Relaxed structures from a DFT study of one Sb atom on free-standing monolayer 1H-MoTe2 with O in place of one Te of the upper face

They can include metastable forms and reference structures, such as a clean host or a free molecule. Learned potentials proposed many of the starting structures, and made any amorphous part.

A slab (Mo21OSbTe41, net moment 1 μB), relaxed in r2SCAN+rVV10:
64
Lattice="15.928 3.0653 0 -10.6187 12.2614 0 0 0 18" pbc="T T F"
Te -0.004 0.018 6.583
Te -1.801 3.091 6.745
Te 8.862 3.048 6.836
Te 1.792 3.081 6.752
Te 5.321 3.055 6.817
Te 12.406 3.059 6.804
Te -0.009 6.144 6.793
Te 3.541 6.125 6.818
Te 7.092 6.112 6.837
Te 10.619 6.118 6.811
Te -3.559 6.151 6.829
Te -5.339 9.205 6.838
Te -1.774 9.212 6.842
Te 1.756 9.189 6.811
Te 5.308 9.155 6.814
Te 8.866 9.177 6.802
Te -7.099 12.259 6.809
Te -3.547 12.257 6.846
Te 0.022 12.267 6.846
Te 3.626 12.278 6.977
Te 6.99 12.271 6.98
Mo 1.661 1.038 8.503
Mo 14.252 4.112 8.498
Mo 5.273 1.027 8.614
Mo -0.006 4.063 8.55
Mo 3.531 4.068 8.6
Mo 7.086 4.066 8.625
Mo 10.654 4.085 8.608
Mo -1.769 7.146 8.612
Mo 1.755 7.141 8.608
Mo 5.308 7.128 8.622
Mo 8.876 7.148 8.621
Mo 12.393 7.145 8.597
Mo -5.34 7.154 8.632
Mo 3.532 10.095 8.637
Mo 7.098 10.075 8.632
Mo -3.559 10.209 8.637
Mo 0.018 10.218 8.638
Mo -1.764 13.274 8.638
Mo -7.085 10.248 8.655
Mo 1.774 13.317 8.659
Mo 5.306 13.639 8.747
O -0.016 0.278 9.524
Te -1.738 3.025 10.36
Te 1.727 3.017 10.36
Te 5.295 3.057 10.415
Te 8.882 3.065 10.416
Te 12.528 3.117 10.4
Te -3.54 6.121 10.401
Te -0.006 6.085 10.386
Te 3.525 6.102 10.402
Te 7.092 6.11 10.411
Te 10.645 6.115 10.411
Te -5.323 9.2 10.444
Te -1.772 9.188 10.416
Te 1.748 9.153 10.448
Te 3.546 12.235 10.401
Te 7.064 12.216 10.377
Te -7.224 12.307 10.401
Te -3.573 12.265 10.419
Te 0.004 12.266 10.441
Te 5.307 9.14 10.456
Te 8.872 9.157 10.457
Sb 5.301 14.68 11.417

A slab (Mo21OSbTe41, net moment 1 μB), relaxed in r2SCAN+rVV10:
64
Lattice="15.928 3.0653 0 -10.6187 12.2614 0 0 0 18" pbc="T T F"
Te -0.001 0.04 5.76
Te -1.789 3.069 6.121
Te 1.772 3.072 6.101
Te 5.315 3.099 6.133
Te 12.398 3.134 6.086
Te -0.016 6.153 6.12
Te 10.597 6.175 6.14
Te -5.319 9.223 6.124
Te 1.751 9.211 6.128
Te 5.307 9.205 6.117
Te -7.103 12.307 6.114
Te -3.558 12.294 6.142
Te -0.029 12.286 6.097
Te 7.045 12.298 6.096
Te 8.856 3.098 6.163
Te -3.555 6.153 6.151
Te 3.529 6.151 6.165
Te 7.074 6.157 6.157
Te -1.778 9.224 6.167
Te 8.82 9.241 6.176
Te 3.551 12.295 6.152
Mo 1.577 0.958 7.807
Mo 14.334 3.995 7.809
Mo 5.353 13.556 7.812
Mo 5.283 1.069 7.925
Mo 0 4.091 7.894
Mo 3.53 4.071 7.928
Mo 10.659 4.14 7.929
Mo -5.318 7.201 7.947
Mo -1.772 7.153 7.941
Mo 1.732 7.174 7.938
Mo 5.312 7.19 7.948
Mo 12.37 7.158 7.934
Mo -7.114 10.246 7.893
Mo 3.552 10.18 7.916
Mo -3.575 10.255 7.938
Mo 0.018 10.274 7.935
Mo 7.008 10.286 7.938
Mo -1.767 13.294 7.935
Mo 1.711 13.362 7.87
Mo 7.069 4.116 7.951
Mo 8.835 7.18 7.957
O 0.008 0.041 8.758
Te 3.588 12.365 9.551
Te -1.728 2.969 9.662
Te 1.712 2.973 9.674
Te 5.293 3.082 9.744
Te 8.88 3.093 9.721
Te 12.512 3.107 9.683
Te -3.547 6.141 9.735
Te -0.012 6.108 9.731
Te 3.514 6.13 9.718
Te 10.622 6.158 9.749
Te -1.774 9.23 9.713
Te 1.768 9.224 9.737
Te -5.357 9.251 9.731
Te 8.808 9.264 9.727
Te -7.212 12.307 9.66
Te -3.569 12.3 9.728
Te 0.026 12.319 9.735
Te 6.992 12.412 9.696
Te 7.068 6.157 9.754
Te 5.289 9.233 9.761
Sb 3.529 12.123 12.24

A slab (Mo21OSbTe41, net moment 1 μB), relaxed in r2SCAN+rVV10:
64
Lattice="15.928 3.0653 0 -10.6187 12.2614 0 0 0 18" pbc="T T F"
Te 5.28 15.312 6.043
Te -1.804 3.03 6.386
Te 1.75 3.024 6.388
Te 5.294 3.054 6.417
Te 8.831 3.055 6.435
Te 12.378 3.071 6.389
Te -3.569 6.109 6.433
Te -0.026 6.115 6.408
Te 3.508 6.103 6.435
Te 7.05 6.115 6.444
Te 10.579 6.125 6.417
Te -5.341 9.178 6.408
Te -1.799 9.181 6.435
Te 1.746 9.184 6.433
Te 5.277 9.167 6.417
Te 8.81 9.189 6.435
Te -3.574 12.25 6.433
Te -0.03 12.25 6.408
Te -7.123 12.261 6.385
Te 3.531 12.252 6.386
Te 7.022 12.252 6.388
Mo 1.558 0.896 8.081
Mo 14.316 3.969 8.081
Mo 5.275 13.481 8.081
Mo 5.252 1.021 8.206
Mo -0.027 4.044 8.177
Mo 3.511 4.034 8.208
Mo 7.055 4.066 8.233
Mo 10.622 4.092 8.209
Mo -5.345 7.147 8.222
Mo -1.788 7.123 8.22
Mo 1.735 7.127 8.222
Mo 5.272 7.136 8.233
Mo 8.822 7.145 8.233
Mo 12.36 7.105 8.206
Mo -7.133 10.215 8.177
Mo -3.587 10.201 8.22
Mo -0.022 10.219 8.22
Mo 3.538 10.22 8.206
Mo 7.017 10.221 8.208
Mo -1.787 13.268 8.223
Mo 1.764 13.283 8.177
O 5.28 15.312 9.042
Te 1.687 2.916 9.95
Te 12.502 3.071 9.95
Te 6.96 12.359 9.95
Te -1.744 2.925 9.951
Te 5.271 3.037 10.023
Te 8.859 3.054 10.014
Te -3.563 6.092 10.005
Te -0.027 6.071 10.006
Te 3.494 6.08 10.014
Te 7.05 6.115 10.027
Te 10.605 6.114 10.023
Te -5.378 9.201 10.006
Te -1.799 9.181 10.008
Te 1.759 9.197 10.005
Te 5.273 9.195 10.023
Te 8.797 9.213 10.014
Te -7.244 12.262 9.951
Te -3.592 12.253 10.005
Te 0.008 12.27 10.006
Te 3.592 12.356 9.951
Sb 5.279 15.31 11.957

A slab (Mo21OSbTe41, net moment 1 μB), relaxed in r2SCAN+rVV10:
64
Lattice="15.928 3.0653 0 -10.6187 12.2614 0 0 0 18" pbc="T T F"
Sb 7.028 12.213 5.899
Te 15.913 3.079 8.105
Te -1.786 3.067 8.436
Te -7.102 12.297 8.445
Te 3.559 12.298 8.438
Te 1.77 3.05 8.458
Te 5.316 3.087 8.478
Te 8.853 3.086 8.494
Te 12.401 3.104 8.465
Te 3.529 6.132 8.484
Te 7.073 6.149 8.519
Te -3.556 6.15 8.501
Te -0.004 6.154 8.455
Te 10.604 6.15 8.474
Te -5.322 9.22 8.458
Te -1.776 9.221 8.486
Te 1.778 9.227 8.501
Te 5.296 9.192 8.464
Te 8.837 9.208 8.477
Te -3.556 12.283 8.507
Te -0.006 12.29 8.468
Te 7.04 12.289 8.596
Mo 1.576 0.919 10.155
Mo 14.343 4.025 10.151
Mo -0.016 4.089 10.227
Mo 1.79 13.303 10.246
Mo 5.229 13.551 10.183
Mo 5.257 1.061 10.274
Mo 3.538 4.074 10.27
Mo 7.078 4.088 10.297
Mo 10.633 4.124 10.276
Mo 12.382 7.131 10.265
Mo -5.348 7.194 10.281
Mo -1.757 7.168 10.273
Mo 1.76 7.151 10.275
Mo 5.274 7.175 10.293
Mo 8.866 7.185 10.296
Mo -3.564 10.216 10.284
Mo 7.048 10.172 10.281
Mo -7.043 10.282 10.268
Mo -0.006 10.261 10.278
Mo 3.584 10.27 10.268
Mo -1.76 13.308 10.287
O -0.019 0.047 11.116
Te -1.726 2.979 12.015
Te 1.705 2.963 11.998
Te 12.52 3.107 12.004
Te -3.544 6.133 12.048
Te 1.786 9.232 12.049
Te -7.218 12.312 12.036
Te 3.596 12.378 12.045
Te 6.993 12.372 11.98
Te 5.291 3.075 12.09
Te 8.877 3.085 12.085
Te -0.006 6.109 12.061
Te 3.51 6.113 12.078
Te 10.634 6.144 12.089
Te 7.072 6.152 12.075
Te -5.336 9.227 12.094
Te -1.769 9.214 12.071
Te 5.287 9.215 12.101
Te 8.835 9.23 12.097
Te -3.572 12.284 12.059
Te 0.027 12.303 12.072

A slab (Mo21OSbTe41, net moment 1 μB), relaxed in r2SCAN+rVV10:
64
Lattice="15.928 3.0653 0 -10.6187 12.2614 0 0 0 18" pbc="T T F"
Sb 5.302 15.28 5.698
Te 5.302 15.313 8.365
Te -1.785 3.049 8.65
Te 1.784 3.047 8.65
Te 5.322 3.073 8.693
Te 8.857 3.073 8.702
Te 12.401 3.098 8.661
Te -3.546 6.127 8.696
Te 0 6.126 8.676
Te 3.538 6.121 8.703
Te 7.078 6.132 8.714
Te 10.604 6.143 8.694
Te -5.319 9.197 8.677
Te -1.771 9.197 8.698
Te 1.776 9.197 8.698
Te 5.306 9.179 8.695
Te 8.834 9.204 8.705
Te -7.088 12.283 8.654
Te -3.542 12.267 8.693
Te 0.004 12.268 8.677
Te 3.57 12.26 8.663
Te 7.04 12.26 8.66
Mo 1.611 0.939 10.363
Mo 14.317 4.017 10.374
Mo -0.001 4.051 10.442
Mo -7.115 10.232 10.444
Mo 1.798 13.302 10.445
Mo 5.31 13.455 10.392
Mo 5.289 1.031 10.476
Mo 3.531 4.057 10.481
Mo 7.087 4.085 10.504
Mo 10.643 4.103 10.482
Mo -1.767 7.14 10.484
Mo 1.764 7.143 10.49
Mo 5.3 7.145 10.506
Mo 12.392 7.131 10.478
Mo -5.318 7.161 10.49
Mo 8.845 7.163 10.506
Mo -3.556 10.222 10.483
Mo 0.007 10.23 10.485
Mo 3.558 10.228 10.482
Mo 7.05 10.236 10.486
Mo -1.762 13.286 10.489
O -0.001 0.003 11.25
Te 1.718 2.946 12.225
Te -1.725 2.959 12.23
Te 12.512 3.084 12.226
Te -7.201 12.277 12.22
Te 3.604 12.351 12.234
Te 7.004 12.358 12.238
Te 5.299 3.053 12.288
Te 8.883 3.065 12.287
Te -3.538 6.115 12.277
Te -0.003 6.084 12.266
Te 3.518 6.099 12.288
Te 7.078 6.13 12.302
Te 10.632 6.132 12.291
Te -5.351 9.222 12.267
Te -1.772 9.197 12.272
Te 1.779 9.207 12.278
Te 5.3 9.206 12.295
Te 8.829 9.228 12.289
Te -3.558 12.267 12.276
Te 0.038 12.286 12.267

A slab (Mo21OSbTe41, net moment 1 μB), relaxed in r2SCAN+rVV10:
64
Lattice="15.928 3.0653 0 -10.6187 12.2614 0 0 0 18" pbc="T T F"
Sb 3.315 14.183 5.77
Te 0.016 0.011 8.21
Te -1.773 3.048 8.573
Te 1.788 3.035 8.595
Te 5.324 3.074 8.622
Te 8.856 3.077 8.633
Te 12.402 3.095 8.589
Te -3.539 6.125 8.624
Te 0.007 6.131 8.599
Te 3.542 6.119 8.639
Te 7.08 6.132 8.649
Te 10.604 6.145 8.615
Te -5.308 9.197 8.596
Te -1.767 9.198 8.625
Te 1.779 9.194 8.627
Te 5.306 9.179 8.617
Te 8.837 9.207 8.632
Te -7.094 12.287 8.591
Te -3.544 12.271 8.627
Te -0.002 12.266 8.59
Te 3.564 12.261 8.586
Te 7.055 12.269 8.576
Mo 1.588 0.913 10.304
Mo 14.355 3.986 10.267
Mo 5.31 13.507 10.267
Mo 5.289 1.041 10.41
Mo 0.003 4.063 10.367
Mo 3.544 4.054 10.417
Mo 7.084 4.082 10.438
Mo 10.638 4.116 10.418
Mo -1.756 7.139 10.41
Mo 1.762 7.142 10.421
Mo 12.391 7.121 10.4
Mo -5.313 7.167 10.413
Mo 5.305 7.154 10.437
Mo 8.853 7.166 10.433
Mo -7.099 10.23 10.365
Mo -3.555 10.219 10.41
Mo 0.012 10.238 10.409
Mo 3.566 10.221 10.414
Mo 7.044 10.243 10.405
Mo -1.752 13.286 10.415
Mo 1.79 13.298 10.358
O 0.001 0.002 11.225
Te -1.716 2.942 12.136
Te 12.53 3.086 12.131
Te 3.619 12.373 12.132
Te 6.992 12.379 12.136
Te 1.718 2.945 12.153
Te 5.303 3.054 12.229
Te 8.886 3.065 12.218
Te -3.532 6.111 12.195
Te -0.001 6.085 12.2
Te 3.523 6.102 12.217
Te 7.083 6.134 12.23
Te 10.636 6.138 12.225
Te -5.346 9.22 12.197
Te -1.767 9.198 12.196
Te 1.781 9.21 12.206
Te 5.307 9.214 12.228
Te 8.829 9.238 12.209
Te -7.199 12.274 12.151
Te -3.552 12.268 12.2
Te 0.044 12.288 12.196

A slab (Mo21OSbTe41, net moment 1 μB), relaxed in r2SCAN+rVV10:
64
Lattice="15.928 3.0653 0 -10.6187 12.2614 0 0 0 18" pbc="T T F"
Te 5.188 15.263 6.654
Te 12.196 2.986 6.758
Te -0.082 12.189 6.923
Te 3.485 12.169 6.861
Te -1.668 2.998 7.003
Te 8.789 3.047 7.012
Te -3.512 6.094 7.042
Te 10.653 6.144 6.986
Te 0.018 6.18 6.967
Te 1.784 9.161 6.996
Te 5.39 9.234 7.017
Te 5.328 3.019 7.107
Te 1.87 3.147 7.127
Te 3.608 6.147 7.059
Te 7.119 6.144 7.061
Te -5.331 9.223 7.104
Te -1.827 9.191 7.055
Te 8.883 9.234 7.073
Te -3.658 12.259 7.119
Te 7.132 12.37 7.114
Te -7.474 12.468 7.781
Mo 13.989 3.774 8.546
Mo 5.098 13.344 8.649
Mo 10.64 4.058 8.734
Mo 1.726 13.247 8.655
Mo -3.456 3.993 8.775
Mo 0.094 4.234 8.809
Mo -1.735 7.127 8.82
Mo 1.779 7.151 8.824
Mo 5.355 7.224 8.838
Mo 8.917 7.158 8.834
Mo 0.015 10.203 8.778
Mo 3.561 10.227 8.764
Mo -1.74 13.244 8.794
Mo 0.637 1.436 8.886
Mo 7.094 4.096 8.86
Mo 3.711 4.165 8.918
Mo -5.253 7.134 8.87
Mo -3.564 10.207 8.907
Mo 7.095 10.274 8.858
Mo 5.402 1.11 9.047
Mo -6.954 10.125 9.06
O 4.845 15.079 9.577
Te -1.557 2.758 10.438
Te 12.382 2.971 10.524
Te 3.473 12.297 10.524
Te 8.916 3.056 10.577
Te -3.458 6.011 10.607
Te 10.711 6.072 10.577
Te 7.138 6.173 10.625
Te -1.719 9.177 10.615
Te 1.8 9.221 10.581
Te 8.87 9.208 10.639
Te 5.32 9.267 10.626
Te 0.055 12.244 10.551
Te 6.891 12.415 10.611
Te 0.014 6.186 10.666
Te 3.602 6.25 10.659
Te -3.376 12.257 10.712
Te 5.416 3.156 10.776
Te 1.881 3.356 10.799
Te -5.187 9.054 10.787
Te -6.59 12.081 11.094
Sb 1.386 0.639 11.346

A slab (Mo21OSbTe41, net moment 1 μB), relaxed in r2SCAN+rVV10:
64
Lattice="15.928 3.0653 0 -10.6187 12.2614 0 0 0 18" pbc="T T F"
Te 5.044 15.265 6.914
Te 12.114 2.954 7.111
Te -6.704 12.168 7.214
Te -1.713 3.022 7.328
Te 8.783 3.049 7.349
Te 1.82 3.19 7.328
Te -3.478 6.083 7.337
Te 10.608 6.13 7.325
Te 0.044 6.264 7.253
Te -5.168 9.088 7.282
Te -3.412 12.196 7.322
Te -0.001 12.18 7.288
Te 3.511 12.224 7.254
Te 5.328 3.062 7.375
Te 3.57 6.181 7.37
Te 7.074 6.154 7.388
Te -1.714 9.164 7.356
Te 1.837 9.21 7.359
Te 5.352 9.224 7.36
Te 8.876 9.207 7.378
Te 7.076 12.288 7.4
Mo 13.815 3.794 8.929
Mo 0.207 1.748 8.952
Mo 5.076 13.428 9.05
Mo 10.603 4.06 9.095
Mo 0.073 4.383 9.113
Mo -5.218 7.114 9.15
Mo -1.712 7.119 9.147
Mo 12.401 7.106 9.111
Mo -6.797 10.087 9.136
Mo -3.48 10.164 9.149
Mo 0.054 10.205 9.143
Mo 3.59 10.272 9.148
Sb -8.658 12.06 9.145
Mo -1.693 13.231 9.127
Mo 1.734 13.261 9.057
Mo 7.07 4.093 9.165
Mo 3.614 4.151 9.166
Mo 8.882 7.148 9.156
Mo 1.77 7.186 9.162
Mo 5.31 7.213 9.178
Mo 7.094 10.226 9.167
Mo -5.078 13.261 9.161
O 15.385 3.047 9.96
Te -1.666 2.898 10.764
Te 1.757 3.021 10.837
Te 8.858 3.046 10.915
Te 12.305 2.986 10.945
Te -3.47 6.044 10.936
Te 10.655 6.092 10.92
Te -1.706 9.164 10.94
Te 1.834 9.233 10.95
Te 8.889 9.208 10.944
Te 0.058 12.237 10.931
Te 3.522 12.351 10.943
Te 7.026 12.372 10.867
Te 5.334 3.057 10.959
Te 0.034 6.214 11.034
Te 3.55 6.166 10.975
Te 7.093 6.151 10.951
Te -5.177 9.089 11.008
Te 5.337 9.252 10.977
Te -3.376 12.204 10.968
Te -6.69 12.155 11.086

A slab (Mo21OSbTe41, net moment 1 μB), relaxed in r2SCAN+rVV10:
64
Lattice="15.928 3.0653 0 -10.6187 12.2614 0 0 0 18" pbc="T T F"
Te 5.193 15.249 6.659
Te 3.375 12.128 6.768
Te 12.275 3.072 6.88
Te -0.076 12.231 6.932
Te 8.797 3.11 7.022
Te 10.644 6.189 7.024
Te 1.749 9.111 7.035
Te -5.252 9.174 6.965
Te -1.776 9.171 7.029
Te 5.333 9.242 6.989
Te 8.848 9.257 7.031
Te -3.548 12.289 7.021
Te 7.076 12.388 7.004
Te -1.657 3.043 7.111
Te 5.269 3.144 7.108
Te -3.496 6.106 7.057
Te 0.041 6.06 7.104
Te 7.08 6.19 7.063
Te -6.963 12.308 7.12
Te 3.538 6.081 7.15
Te 1.758 2.621 7.78
Mo 4.956 13.288 8.552
Mo 14.11 3.875 8.659
Mo 3.528 10.254 8.75
Mo 1.73 13.262 8.668
Mo -3.502 4.054 8.85
Mo 10.62 4.111 8.773
Mo -5.281 7.179 8.819
Mo 8.874 7.209 8.831
Mo -6.898 10.223 8.807
Mo -3.548 10.228 8.821
Mo -0.001 10.234 8.785
Mo 7.053 10.344 8.775
Mo -1.755 13.288 8.786
Mo 5.461 1.143 8.903
Mo 7.081 4.143 8.866
Mo 1.76 7.136 8.911
Mo -1.747 7.158 8.857
Mo 5.327 7.267 8.85
Mo -9.055 12.09 8.885
Mo 3.658 4.145 9.054
Mo -0.024 4.212 9.063
O 4.866 15.043 9.583
Te 6.929 12.602 10.44
Te 12.379 2.998 10.53
Te 3.462 12.311 10.54
Te -1.754 2.825 10.619
Te 8.894 3.086 10.592
Te -3.528 6.107 10.627
Te 10.629 6.133 10.611
Te 7.109 6.22 10.635
Te -1.758 9.238 10.608
Te 1.784 9.261 10.599
Te 8.816 9.299 10.588
Te 5.32 9.352 10.6
Te -3.426 12.263 10.65
Te 0.028 12.286 10.552
Te 3.63 6.299 10.728
Te -5.251 9.161 10.66
Te 5.436 3.125 10.77
Te -0.046 6.276 10.788
Te -6.763 12.219 10.79
Te 1.855 3.575 11.097
Sb 1.252 0.877 11.341

A slab (Mo21OSbTe41, net moment 1 μB), relaxed in r2SCAN+rVV10:
64
Lattice="15.928 3.0653 0 -10.6187 12.2614 0 0 0 18" pbc="T T F"
Te -6.664 12.554 6.662
Te 5.195 15.278 7.15
Te 12.281 3.07 7.43
Te 8.816 3.085 7.496
Te 5.27 3.181 7.488
Te -0.007 6.179 7.527
Te 3.531 6.23 7.537
Te 7.064 6.194 7.538
Te 10.593 6.167 7.538
Te -5.248 9.103 7.464
Te -1.761 9.168 7.534
Te 1.778 9.221 7.533
Te 5.345 9.286 7.541
Te -3.479 12.194 7.465
Te -0.022 12.253 7.47
Te 3.48 12.258 7.453
Te 7.083 12.421 7.511
Te -1.777 3.057 7.587
Te 1.789 3.225 7.565
Te -3.52 6.092 7.555
Te 8.861 9.253 7.582
Mo -8.257 11.865 8.534
Mo -5.334 13.257 9.13
Mo 5.089 13.429 9.24
Mo 14.055 3.892 9.252
Mo 7.065 4.106 9.299
Mo 10.587 4.096 9.299
Mo 5.296 7.241 9.333
Mo 8.831 7.182 9.343
Mo -3.573 10.17 9.299
Mo 0.004 10.249 9.305
Mo 3.543 10.28 9.32
Mo 7.082 10.332 9.349
Mo -1.77 13.28 9.277
Mo 1.722 13.305 9.265
Mo -0.002 4.239 9.387
Mo 3.585 4.224 9.357
Mo -5.239 7.138 9.377
Mo -1.764 7.141 9.352
Mo 12.361 7.135 9.357
Mo 1.743 7.197 9.352
Mo -6.845 9.943 9.418
Sb 0.763 1.456 9.611
O 4.808 15.1 10.349
Te -7.075 12.199 10.889
Te 5.302 3.001 11.026
Te -3.6 12.269 11.006
Te -1.796 2.956 11.111
Te 12.327 3.041 11.124
Te 8.821 3.06 11.088
Te 7.051 6.146 11.111
Te 10.579 6.119 11.132
Te -1.764 9.227 11.103
Te 8.835 9.246 11.131
Te 1.771 9.263 11.118
Te 5.329 9.294 11.125
Te -0.022 12.289 11.093
Te 3.495 12.338 11.117
Te 6.96 12.43 11.073
Te -3.497 6.078 11.172
Te -0.018 6.224 11.201
Te 3.558 6.256 11.163
Te 1.855 3.367 11.338
Te -5.162 9.097 11.294

A slab (Mo21OSbTe41, net moment 1 μB), relaxed in r2SCAN+rVV10:
64
Lattice="15.928 3.0653 0 -10.6187 12.2614 0 0 0 18" pbc="T T F"
Te 4.865 15.033 6.617
Te 2.029 3.624 6.886
Te 12.146 3.028 7.241
Te -1.939 3.103 7.218
Te -0.027 6.326 7.263
Te 3.445 12.177 7.256
Te 8.778 3.074 7.436
Te -3.56 6.17 7.42
Te 10.53 6.164 7.409
Te 3.627 6.305 7.406
Te -5.243 9.167 7.449
Te -1.788 9.23 7.444
Te 1.775 9.245 7.411
Te -0.09 12.241 7.377
Te 5.366 3.031 7.462
Te 7.079 6.179 7.499
Te 5.38 9.282 7.467
Te 8.837 9.263 7.52
Te -3.594 12.237 7.524
Te 7.151 12.366 7.543
Te -7.112 12.218 7.633
Sb 0.693 1.678 8.141
Mo 14.06 3.866 8.887
Mo 0.044 4.231 8.916
Mo 5.085 13.389 9.014
Mo 3.614 4.165 9.129
Mo 12.36 7.144 9.144
Mo 1.728 13.282 9.099
Mo 10.58 4.097 9.188
Mo -1.738 7.152 9.196
Mo 1.755 7.182 9.172
Mo 0.004 10.238 9.215
Mo 3.555 10.268 9.206
Mo -1.769 13.297 9.237
Mo 5.302 1.036 9.345
Mo 7.071 4.109 9.273
Mo -5.264 7.17 9.287
Mo 5.323 7.249 9.276
Mo 8.853 7.19 9.28
Mo -3.527 10.164 9.304
Mo 7.072 10.317 9.298
Mo -6.807 10.178 9.364
Mo -8.83 12.17 9.689
O 5.056 15.186 9.923
Te 1.774 2.838 10.734
Te -1.651 2.903 10.693
Te 12.447 3.064 10.893
Te 0.037 6.031 10.928
Te 3.525 12.37 10.95
Te 8.866 3.085 11.037
Te -3.463 6.052 11.004
Te 3.512 6.142 10.983
Te 10.666 6.128 11.009
Te -1.7 9.155 11.039
Te 1.79 9.211 10.991
Te 0.039 12.289 10.989
Te 6.966 12.566 10.968
Te 5.264 3.139 11.052
Te 7.08 6.176 11.07
Te 5.3 9.299 11.074
Te 8.851 9.255 11.078
Te -3.468 12.254 11.069
Te -5.175 9.099 11.196
Te -6.797 12.172 11.383

A slab (Mo21OSbTe41, net moment 1 μB), relaxed in r2SCAN+rVV10:
64
Lattice="15.928 3.0653 0 -10.6187 12.2614 0 0 0 18" pbc="T T F"
Sb 1.74 0.987 6.502
Te 4.615 15.148 7.075
Te 1.758 3.672 7.279
Te -1.886 3.028 7.676
Te 5.397 3.084 7.742
Te -0.069 6.282 7.699
Te 3.617 6.294 7.729
Te -6.525 12.08 7.721
Te 3.405 12.162 7.705
Te 12.163 3.068 7.812
Te 10.553 6.163 7.849
Te -5.152 9.087 7.774
Te 1.768 9.228 7.838
Te 5.343 9.29 7.814
Te -3.345 12.242 7.842
Te -0.01 12.257 7.841
Te 7.045 12.502 7.784
Te 8.816 3.08 7.898
Te -3.538 6.11 7.857
Te 7.09 6.189 7.858
Te -1.737 9.222 7.873
Te 8.842 9.268 7.864
Mo -8.998 12.142 9.037
Mo -0.095 4.129 9.342
Mo 14.167 3.967 9.41
Mo 3.582 4.149 9.395
Mo 5.033 13.415 9.415
Mo 5.549 1.081 9.604
Mo 7.038 4.135 9.646
Mo 1.762 7.135 9.555
Mo 12.383 7.102 9.605
Mo -1.75 7.152 9.632
Mo 5.313 7.249 9.617
Mo -6.859 10.106 9.553
Mo 3.561 10.258 9.625
Mo 7.061 10.347 9.613
Mo 1.764 13.276 9.598
Mo 10.556 4.15 9.677
Mo -5.278 7.157 9.664
Mo 8.842 7.218 9.661
Mo -3.517 10.209 9.668
Mo 0.028 10.248 9.666
Mo -1.705 13.275 9.701
O 5.169 15.257 10.203
Te 1.71 2.543 10.55
Te -7.107 12.256 11.126
Te -1.648 2.941 11.249
Te 6.971 12.51 11.249
Te 0.044 5.996 11.322
Te 3.522 6.073 11.318
Te 5.199 3.111 11.366
Te 12.47 3.105 11.353
Te -3.496 6.075 11.426
Te 7.047 6.194 11.437
Te 1.81 9.159 11.403
Te 5.338 9.286 11.425
Te 8.807 9.293 11.435
Te 3.567 12.347 11.42
Te 8.808 3.106 11.467
Te 10.619 6.186 11.465
Te -5.272 9.174 11.498
Te -1.731 9.174 11.451
Te -3.487 12.261 11.494
Te 0.068 12.277 11.482

A slab (Mo21OSbTe41, net moment 1 μB), relaxed in r2SCAN+rVV10:
64
Lattice="15.928 3.0653 0 -10.6187 12.2614 0 0 0 18" pbc="T T F"
Sb 1.638 1.063 6.282
Te 15.219 2.934 7.089
Te -6.496 12.15 7.711
Te 3.389 12.142 7.831
Te 7.049 12.453 7.814
Te -5.141 9.104 7.885
Te -1.788 3.069 8.04
Te 5.337 3.146 8.015
Te 12.181 3.109 8.001
Te -1.713 9.183 8.033
Te 5.315 9.233 7.969
Te 8.864 9.254 8.003
Te -3.351 12.277 8.014
Te -0.013 12.253 8.002
Te 8.81 3.107 8.08
Te -3.501 6.108 8.065
Te 0.021 6.084 8.057
Te 3.539 6.119 8.06
Te 7.084 6.18 8.07
Te 10.592 6.186 8.055
Te 1.763 9.15 8.058
Te 1.755 2.591 8.672
Mo -9.011 12.054 8.839
Mo 5.065 13.392 9.49
Mo 14.192 3.938 9.625
Mo -6.885 10.187 9.59
Mo 7.062 10.342 9.717
Mo 1.772 13.275 9.744
Mo 5.501 1.107 9.764
Mo -5.289 7.197 9.81
Mo -1.729 7.166 9.847
Mo 5.299 7.24 9.822
Mo 8.851 7.238 9.842
Mo -3.514 10.212 9.794
Mo 0.017 10.247 9.837
Mo 3.566 10.263 9.776
Mo -0.076 4.125 9.916
Mo 3.643 4.144 9.907
Mo 7.059 4.127 9.875
Mo 10.549 4.165 9.868
Mo 1.772 7.11 9.863
Mo 12.378 7.125 9.857
Mo -1.693 13.299 9.866
O 5.271 15.273 10.171
Te -7.35 12.431 11.041
Te 6.997 12.535 11.313
Te 12.457 3.076 11.526
Te 3.611 12.379 11.539
Te -1.75 2.877 11.584
Te -3.534 6.141 11.62
Te 7.068 6.219 11.629
Te -1.759 9.222 11.623
Te 1.817 9.226 11.602
Te -5.34 9.264 11.587
Te 5.358 9.328 11.572
Te 8.796 9.343 11.575
Te -3.506 12.256 11.623
Te 0.078 12.286 11.639
Te 5.339 3.054 11.681
Te 8.845 3.095 11.673
Te 1.786 3.214 11.718
Te -0.015 6.162 11.699
Te 3.589 6.199 11.675
Te 10.59 6.199 11.673
